Relaxed structures: P63/mmc V2GaC(0001) on P21/c La2SiO5(100)

15 cells of V2GaC(0001) on 2 of La2SiO5(100), with [2-750] along [01-1]; the film is strained by −0.9% and −3.7% in the plane and +1.8% along its normal. The learned potential PET-MAD placed the film on the substrate, for up to three pairs of terminations. DFT then relaxed up to 6 Å on each side of the interface, with the rest of the substrate held and the rest of the film rigid, and the same atoms of each slab alone.

The strained slab of P63/mmc V2GaC(0001) alone (30 C, 30 Ga and 60 V atoms), relaxed in r2SCAN+rVV10:
120
Lattice="7.0117 7.5015 0 -7.0117 7.5015 0 0 0 24" pbc="T T F"
V -0.782 3.057 6.606
V 2.023 3.057 6.606
V -4.989 5.557 6.606
V -2.184 5.557 6.606
V 0.62 5.557 6.606
V 3.425 5.557 6.606
V -6.391 8.057 6.606
V -3.587 8.057 6.606
V -0.782 8.057 6.606
V 2.023 8.057 6.606
V 4.827 8.057 6.606
V -2.184 10.558 6.606
V 0.62 10.558 6.606
V 3.425 10.558 6.606
V -0.782 13.059 6.606
C -0.782 1.395 7.666
C -2.184 3.895 7.666
C 0.62 3.895 7.666
C 3.425 3.895 7.666
C -3.587 6.396 7.666
C -0.782 6.396 7.666
C 2.023 6.396 7.666
C 4.827 6.396 7.666
C -4.989 8.896 7.666
C -2.184 8.896 7.666
C 0.62 8.896 7.666
C 3.425 8.896 7.666
C -0.782 11.397 7.666
C 2.023 11.397 7.666
C 0.62 13.897 7.666
V 0.62 2.231 8.819
V -3.587 4.732 8.819
V -0.782 4.732 8.819
V 2.023 4.732 8.819
V -4.989 7.232 8.819
V -2.184 7.232 8.819
V 0.62 7.232 8.819
V 3.425 7.232 8.819
V 6.23 7.232 8.819
V -3.587 9.733 8.819
V -0.782 9.733 8.819
V 2.023 9.733 8.819
V 4.827 9.733 8.819
V -2.184 12.233 8.819
V 0.62 12.233 8.819
Ga -0.782 3.085 10.941
Ga 2.023 3.085 10.941
Ga -4.989 5.586 10.941
Ga -2.184 5.586 10.941
Ga 0.621 5.586 10.941
Ga 3.425 5.586 10.941
Ga -6.391 8.086 10.941
Ga -3.587 8.086 10.941
Ga -0.782 8.086 10.941
Ga 2.023 8.086 10.941
Ga 4.827 8.086 10.941
Ga -2.184 10.587 10.941
Ga 0.621 10.587 10.941
Ga 3.425 10.587 10.941
Ga -0.782 13.087 10.941
V 0.621 2.233 13.044
V -3.586 4.734 13.044
V -0.782 4.734 13.044
V 2.023 4.734 13.044
V -4.989 7.234 13.044
V -2.184 7.234 13.044
V 0.621 7.234 13.044
V 3.425 7.234 13.044
V 6.23 7.234 13.044
V -3.586 9.735 13.044
V -0.782 9.735 13.044
V 2.023 9.735 13.044
V 4.828 9.735 13.044
V -2.184 12.235 13.044
V 0.621 12.235 13.044
C -0.782 1.395 14.178
C -2.184 3.896 14.178
C 0.621 3.896 14.178
C 3.425 3.896 14.178
C -3.586 6.396 14.178
C -0.782 6.396 14.178
C 2.023 6.396 14.178
C 4.828 6.396 14.178
C -4.989 8.897 14.178
C -2.184 8.897 14.178
C 0.621 8.897 14.178
C 3.425 8.897 14.178
C -0.782 11.397 14.178
C 2.023 11.397 14.178
C 0.621 13.898 14.178
V -0.78 3.058 15.302
V 2.024 3.058 15.302
V -4.987 5.558 15.302
V -2.183 5.558 15.302
V 0.622 5.558 15.302
V 3.427 5.558 15.302
V -6.39 8.059 15.302
V -3.585 8.059 15.302
V -0.78 8.059 15.302
V 2.024 8.059 15.302
V 4.829 8.059 15.302
V -2.183 10.559 15.302
V 0.622 10.559 15.302
V 3.427 10.559 15.302
V -0.78 13.06 15.302
Ga 0.623 2.234 17.423
Ga -3.584 4.734 17.423
Ga -0.779 4.734 17.423
Ga 2.025 4.734 17.423
Ga -4.986 7.235 17.423
Ga -2.182 7.235 17.423
Ga 0.623 7.235 17.423
Ga 3.428 7.235 17.423
Ga 6.232 7.235 17.423
Ga -3.584 9.735 17.423
Ga -0.779 9.735 17.423
Ga 2.025 9.735 17.423
Ga 4.83 9.735 17.423
Ga -2.182 12.236 17.423
Ga 0.623 12.236 17.423

The interface (30 C, 30 Ga, 48 La, 120 O, 24 Si and 60 V atoms), relaxed in r2SCAN+rVV10:
312
Lattice="7.0117 7.5015 0 -7.0117 7.5015 0 0 0 51.2" pbc="T T F"
O -1.631 4.184 6.705
La -3.935 4.416 6.724
La 3.077 4.416 6.724
La -0.429 6.833 6.723
O -5.136 7.061 6.703
O 1.875 7.061 6.703
O -3.824 9.559 6.746
O 3.188 9.559 6.746
O -1.63 11.686 6.705
La -0.429 14.335 6.723
O -0.318 1.685 6.756
O -0.318 9.187 6.756
Si -0.51 3.172 7.34
Si -4.016 8.075 7.335
Si 2.995 8.075 7.335
Si -0.51 10.673 7.34
O 0.812 4.177 7.372
O -2.695 7.069 7.372
O 4.316 7.069 7.372
O 0.812 11.678 7.372
O -0.756 2.931 8.983
O -3.881 4.634 8.975
O 3.131 4.634 8.975
O -0.374 6.611 8.975
O -4.261 8.322 8.978
O 2.751 8.322 8.978
O -0.756 10.433 8.983
O -0.374 14.112 8.975
La 0.793 4.695 9.859
La -2.714 6.557 9.857
La 4.298 6.557 9.857
La 0.793 12.196 9.859
La 0.518 1.007 10.102
La 0.518 8.509 10.102
La -2.987 10.243 10.105
La 4.025 10.243 10.105
O 1.755 2.817 10.988
O -1.751 8.428 10.986
O 5.261 8.428 10.986
O 1.755 10.319 10.988
O -1.486 4.762 11.056
O -4.991 6.491 11.056
O 2.02 6.491 11.056
O -1.486 12.263 11.056
O -2.892 3.22 12.568
Si -1.679 4.335 12.619
Si -5.185 6.917 12.619
Si 1.827 6.917 12.619
O -6.398 8.032 12.568
O 0.614 8.032 12.568
O -2.892 10.722 12.568
Si -1.679 11.837 12.619
O -0.413 3.47 13.197
O -3.919 7.782 13.197
O 3.093 7.782 13.197
O -0.413 10.972 13.197
La 1.922 2.596 13.415
La -1.583 8.656 13.415
La 5.428 8.656 13.415
La 1.922 10.098 13.415
O -1.917 5.607 13.574
O 1.589 5.646 13.574
O 5.095 5.607 13.574
O 1.589 13.147 13.574
O 0.286 1.856 15.205
O -3.22 9.396 15.205
O 0.286 9.357 15.205
O 3.791 9.396 15.205
La -0.048 4.905 15.364
La -3.554 6.347 15.364
La 3.458 6.347 15.364
La -0.048 12.407 15.364
O 2.288 4.032 15.582
O -1.218 7.221 15.582
O 5.793 7.221 15.582
O 2.288 11.533 15.582
Si 0.047 0.585 16.16
O -2.246 4.281 16.211
O -5.751 6.971 16.211
O 1.26 6.971 16.211
Si 0.047 8.086 16.16
Si -3.459 10.668 16.16
Si 3.553 10.668 16.16
O -2.246 11.783 16.211
O -0.149 0.994 17.737
O -0.149 8.495 17.737
O -3.655 10.259 17.737
O 3.356 10.259 17.737
O 0.116 4.699 17.792
O -3.39 6.553 17.792
O 3.622 6.553 17.792
O 0.116 12.201 17.792
La -2.149 4.686 18.685
La -5.655 6.566 18.685
La 1.357 6.566 18.685
La -2.149 12.187 18.685
La 1.062 2.816 18.888
La -2.444 8.437 18.888
La 4.567 8.437 18.888
La 1.062 10.317 18.888
O -1.203 2.802 19.781
O 2.568 4.744 19.836
O -0.938 6.508 19.836
O 6.074 6.508 19.836
O -4.709 8.45 19.781
O 2.303 8.45 19.781
O -1.203 10.304 19.781
O 2.568 12.246 19.836
O 1.158 3.22 21.362
Si 2.371 4.335 21.413
Si -1.135 6.917 21.413
Si 5.877 6.917 21.413
O -2.348 8.032 21.362
O 4.664 8.032 21.362
O 1.158 10.722 21.362
Si 2.371 11.837 21.413
O 0.131 0.281 21.991
O 0.131 7.782 21.991
O -3.375 10.972 21.991
O 3.637 10.972 21.991
La -1.04 2.596 22.208
La -4.545 8.656 22.208
La 2.466 8.656 22.208
La -1.04 10.098 22.208
O -4.879 5.607 22.368
O -1.373 5.646 22.368
O 2.132 5.607 22.368
O -1.373 13.147 22.368
O 0.83 1.895 23.999
O -2.676 9.357 23.999
O 0.829 9.396 23.999
O 4.335 9.357 23.999
La -3.01 4.905 24.158
La 4.002 4.905 24.158
La 0.496 6.347 24.158
La 0.496 13.848 24.158
O -0.674 4.032 24.376
O -4.18 7.221 24.376
O 2.831 7.221 24.376
O -0.674 11.533 24.376
Si 0.591 3.166 24.954
O 1.804 4.281 25.005
O -1.702 6.971 25.005
O 5.31 6.971 25.005
Si -2.915 8.086 24.954
Si 4.097 8.086 24.954
Si 0.591 10.668 24.954
O 1.804 11.783 25.005
O 0.415 2.748 26.538
O -3.121 8.461 26.542
O 3.922 8.537 26.504
O 0.37 10.306 26.54
O -2.887 4.696 26.595
O 4.162 4.665 26.584
O 0.611 6.499 26.586
O 0.714 14.04 26.596
La 5.387 6.563 27.443
La 1.873 4.692 27.53
La -1.636 6.5 27.486
La 1.895 12.194 27.528
La 1.58 8.429 27.574
La -1.866 2.804 27.662
La -1.901 10.331 27.668
La -5.355 8.371 27.793
O 3.062 6.658 28.309
O 2.869 10.267 28.448
O -0.596 0.898 28.505
O -0.746 8.401 28.525
O -4.143 10.252 28.525
O -0.46 4.779 28.844
O -0.414 12.43 28.798
O -3.685 6.352 29.02
Si 2.903 6.805 29.955
O -1.873 3.031 30.126
O 1.658 7.891 30.074
O -1.804 10.732 30.155
O -5.293 7.816 30.312
Si -0.482 11.727 30.286
Si -0.649 4.124 30.352
O 2.606 5.291 30.39
O 0.699 10.612 30.354
O 4.183 7.648 30.471
Si -4.044 6.769 30.586
O 0.577 3.094 30.653
La -0.584 8.498 30.831
La 2.923 10.049 30.778
La -0.58 0.82 30.851
La -4.11 10.542 30.854
O -2.909 7.72 31.364
O -0.981 5.23 31.496
O -4.278 5.408 31.493
O -0.44 12.826 31.484
Ga -1.265 5.043 33.396
Ga -4.308 5.181 33.431
Ga -0.191 12.579 33.399
Ga -2.851 7.756 33.476
Ga 1.276 9.973 33.584
Ga 4.368 10.03 33.602
Ga -1.483 10.125 33.586
Ga 0.051 2.573 33.708
Ga 1.516 5.103 33.718
Ga 4.08 5.137 33.72
Ga 0.114 7.557 33.704
Ga 2.764 7.605 33.677
Ga -5.766 7.767 33.663
Ga 5.431 7.577 33.757
Ga -4.277 10.088 33.874
V -2.815 4.264 35.622
V -4.24 6.809 35.62
V 1.355 11.77 35.605
V -0.008 4.269 35.731
V -1.422 6.766 35.659
V -1.45 11.773 35.724
V -1.419 1.747 35.811
V 1.403 6.749 35.822
V 4.153 6.755 35.849
V 2.791 9.249 35.75
V -2.816 9.274 35.793
V -0.022 9.263 35.766
V -0.055 14.268 35.753
V 1.352 1.77 35.867
V 2.783 4.267 35.873
C -1.439 3.44 36.85
C -2.838 5.923 36.768
C -0.017 10.935 36.834
C 2.777 10.945 36.786
C 1.388 13.421 36.791
C -0.033 0.895 36.936
C 1.362 3.432 36.947
C -0.042 5.926 36.867
C -4.226 8.405 36.888
C -1.424 8.4 36.868
C 1.379 8.433 36.898
C 4.177 8.433 36.925
C -2.811 10.918 36.931
C -1.428 13.416 36.904
C 2.774 5.918 36.98
V -4.23 5.088 37.929
V -0.052 2.591 38.04
V -1.455 5.093 37.971
V -5.623 7.546 38.009
V -2.827 7.549 37.982
V -0.034 7.581 38.014
V 5.581 7.578 38.048
V -1.403 10.077 38.015
V 1.389 10.111 37.988
V 4.165 10.117 37.999
V 0 12.574 37.983
V 1.347 5.085 38.055
V 4.201 5.074 38.058
V 2.77 7.605 38.056
V -4.227 10.065 38.052
Ga -1.429 1.73 40.119
Ga 1.376 1.73 40.119
Ga -2.831 4.231 40.119
Ga -0.026 4.231 40.119
Ga 2.779 4.231 40.119
Ga -4.233 6.731 40.119
Ga -1.428 6.731 40.119
Ga 1.376 6.731 40.119
Ga 4.181 6.731 40.119
Ga -2.831 9.232 40.119
Ga -0.026 9.232 40.119
Ga 2.779 9.232 40.119
Ga -1.428 11.732 40.119
Ga 1.376 11.732 40.119
Ga -0.026 14.233 40.119
V -0.028 2.571 42.247
V -4.236 5.071 42.247
V -1.431 5.071 42.247
V 1.374 5.071 42.247
V 4.179 5.071 42.247
V -5.638 7.572 42.247
V -2.833 7.572 42.247
V -0.028 7.572 42.247
V 2.776 7.572 42.247
V 5.581 7.572 42.247
V -4.236 10.072 42.247
V -1.431 10.072 42.247
V 1.374 10.072 42.247
V 4.179 10.072 42.247
V -0.028 12.573 42.247
C -0.029 0.908 43.381
C -1.432 3.409 43.381
C 1.373 3.409 43.381
C -2.834 5.909 43.381
C -0.029 5.909 43.381
C 2.775 5.909 43.381
C -4.237 8.41 43.381
C -1.432 8.41 43.381
C 1.373 8.41 43.381
C 4.178 8.41 43.381
C -2.834 10.91 43.381
C -0.03 10.91 43.381
C 2.775 10.91 43.381
C -1.432 13.411 43.381
C 1.373 13.411 43.381
V -1.434 1.744 44.466
V 1.371 1.744 44.466
V -2.837 4.244 44.466
V -0.032 4.244 44.466
V 2.773 4.244 44.466
V -4.239 6.745 44.466
V -1.434 6.745 44.466
V 1.37 6.745 44.466
V 4.175 6.745 44.466
V -2.837 9.245 44.466
V -0.032 9.245 44.466
V 2.773 9.245 44.466
V -1.434 11.746 44.466
V 1.37 11.746 44.466
V -0.032 14.246 44.466

The strained slab of P63/mmc V2GaC(0001) alone (30 C, 30 Ga and 60 V atoms), relaxed in r2SCAN+rVV10:
120
Lattice="7.0117 7.5015 0 -7.0117 7.5015 0 0 0 24" pbc="T T F"
Ga -0.02 2.611 6.584
Ga -4.23 5.115 6.584
Ga -1.419 5.109 6.58
Ga 1.385 5.116 6.581
Ga 4.189 5.11 6.579
Ga -5.629 7.615 6.579
Ga -2.821 7.614 6.577
Ga -0.02 7.617 6.58
Ga 2.79 7.612 6.58
Ga 5.59 7.617 6.578
Ga -4.226 10.116 6.581
Ga -1.42 10.115 6.586
Ga 1.387 10.112 6.58
Ga 4.184 10.117 6.58
Ga -0.02 12.615 6.581
V -1.422 1.773 8.718
V 1.384 1.772 8.719
V -2.824 4.274 8.719
V -0.018 4.272 8.719
V 2.786 4.273 8.72
V -4.225 6.774 8.717
V -1.421 6.773 8.718
V 1.384 6.773 8.717
V 4.189 6.772 8.717
V -2.823 9.273 8.719
V -0.019 9.273 8.719
V 2.786 9.273 8.719
V -1.421 11.774 8.719
V 1.384 11.773 8.719
V -0.019 14.275 8.717
C -0.019 0.928 9.852
C -1.421 3.428 9.852
C 1.384 3.428 9.853
C -2.824 5.929 9.852
C -0.019 5.928 9.852
C 2.786 5.929 9.852
C -4.226 8.429 9.852
C -1.421 8.429 9.853
C 1.384 8.429 9.852
C 4.189 8.429 9.852
C -2.823 10.929 9.853
C -0.019 10.929 9.853
C 2.786 10.929 9.853
C -1.421 13.43 9.852
C 1.384 13.43 9.851
V -0.019 2.587 10.984
V -4.226 5.088 10.984
V -1.421 5.088 10.984
V 1.384 5.088 10.984
V 4.189 5.088 10.984
V -5.628 7.588 10.983
V -2.823 7.588 10.984
V -0.018 7.588 10.984
V 2.786 7.588 10.984
V 5.591 7.588 10.983
V -4.226 10.089 10.984
V -1.421 10.089 10.984
V 1.384 10.089 10.984
V 4.189 10.089 10.984
V -0.019 12.59 10.984
Ga -1.42 1.741 13.087
Ga 1.384 1.741 13.087
Ga -2.823 4.242 13.087
Ga -0.018 4.242 13.087
Ga 2.787 4.242 13.087
Ga -4.225 6.742 13.087
Ga -1.42 6.742 13.087
Ga 1.384 6.742 13.087
Ga 4.189 6.742 13.087
Ga -2.823 9.242 13.087
Ga -0.018 9.243 13.087
Ga 2.787 9.242 13.087
Ga -1.42 11.743 13.087
Ga 1.384 11.743 13.087
Ga -0.018 14.244 13.087
V -0.02 2.582 15.214
V -4.227 5.082 15.214
V -1.422 5.082 15.214
V 1.382 5.082 15.214
V 4.187 5.082 15.214
V -5.63 7.583 15.214
V -2.825 7.583 15.214
V -0.02 7.583 15.214
V 2.784 7.583 15.214
V 5.589 7.583 15.214
V -4.227 10.083 15.214
V -1.422 10.083 15.214
V 1.382 10.083 15.214
V 4.187 10.083 15.214
V -0.02 12.584 15.214
C -0.021 0.919 16.349
C -1.424 3.42 16.349
C 1.381 3.42 16.349
C -2.826 5.92 16.349
C -0.021 5.92 16.349
C 2.783 5.92 16.349
C -4.228 8.421 16.349
C -1.424 8.421 16.349
C 1.381 8.421 16.349
C 4.186 8.421 16.349
C -2.826 10.921 16.349
C -0.021 10.921 16.349
C 2.784 10.921 16.349
C -1.424 13.422 16.349
C 1.381 13.422 16.349
V -1.426 1.755 17.433
V 1.379 1.755 17.433
V -2.828 4.255 17.433
V -0.024 4.255 17.433
V 2.781 4.255 17.433
V -4.231 6.756 17.433
V -1.426 6.756 17.433
V 1.379 6.756 17.433
V 4.183 6.756 17.433
V -2.828 9.256 17.433
V -0.024 9.256 17.433
V 2.781 9.256 17.433
V -1.426 11.757 17.433
V 1.379 11.757 17.433
V -0.024 14.257 17.433
